Relaxed crystal structures

TlSO2Cl (P21), relaxed in HSE06:
{"group": "P2_1", "cell": {"a": 4.958, "b": 7.121, "c": 8.069, "beta": 106.72}, "sites": [["Tl", "2a", 0.1754, 0, 0.3246], ["S", "2a", 0.3812, 0.0783, 0.8796], ["Cl", "2a", 0.32, 0.7737, 0.6777], ["O", "2a", 0.1329, 0.0616, 0.9371], ["O", "2a", 0.3663, 0.2233, 0.7519]]}

Ba3Lu2O5Cl2 (I4/mmm), relaxed in HSE06:
{"group": "I4/mmm", "cell": {"a": 4.359, "c": 24.846}, "sites": [["Ba", "2b", 0, 0, 0.5], ["Ba", "4e", 0, 0, 0.3397], ["Lu", "4e", 0, 0, 0.0839], ["O", "8g", 0, 0.5, 0.0948], ["O", "2a", 0, 0, 0], ["Cl", "4e", 0, 0, 0.2039]]}

BaPb3O3Cl2 (P1), relaxed in HSE06:
{"group": "P1", "cell": {"a": 6.052, "b": 5.833, "c": 7.373, "alpha": 91.14, "beta": 104.97, "gamma": 82.6}, "sites": [["Ba", "1a", 0.118, 0, 0.236], ["Pb", "1a", 0.6908, 0.5717, 0.2001], ["Pb", "1a", 0.5581, 1.0186, 0.8517], ["Pb", "1a", 1.1003, 0.6037, 0.8327], ["O", "1a", 0.8524, 0.7489, -0.012], ["O", "1a", 0.7195, 0.233, 0.0796], ["O", "1a", 0.3681, 0.7952, 0.0097], ["Cl", "1a", 0.9478, -0.0134, 0.6056], ["Cl", "1a", 0.2703, 0.4757, 0.3736]]}

BaBi3O5Cl (Cm), relaxed in HSE06:
{"group": "Cm", "cell": {"a": 14.564, "b": 3.913, "c": 10.031, "beta": 133.79}, "sites": [["Ba", "2a", 0.428, 0, 0.663], ["Bi", "2a", 0.2264, 0, 0.8208], ["Bi", "2a", 0.5937, 0, 0.4191], ["Bi", "2a", 0.7276, 0, 0.2057], ["O", "2a", 0.0832, 0, 0.812], ["O", "2a", 0.6474, 0, 0.6819], ["O", "2a", 0.1785, 0, 0.5525], ["O", "2a", 0.7506, 0, 0.4326], ["O", "2a", 0.3337, 0, 0.3075], ["Cl", "2a", 1.002, 0, 0.0488]]}

BaLuO2Cl (Cmcm), relaxed in HSE06:
{"group": "Cmcm", "cell": {"a": 4.217, "b": 20.895, "c": 4.516}, "sites": [["Lu", "4c", 0, 0.0535, 0.25], ["O", "4c", 0, 0.9492, 0.25], ["O", "4c", 0, 0.5813, 0.25], ["Ba", "4c", 0, 0.3567, 0.25], ["Cl", "4c", 0, 0.196, 0.25]]}

BaHg2O2Cl2 (Cmmm), relaxed in HSE06:
{"group": "Cmmm", "cell": {"a": 6.135, "b": 12.111, "c": 4.488}, "sites": [["Ba", "2d", 0, 0, 0.5], ["Hg", "4e", 0.25, 0.25, 0], ["O", "4i", 0, 0.1369, 0], ["Cl", "4j", 0, 0.3646, 0.5]]}
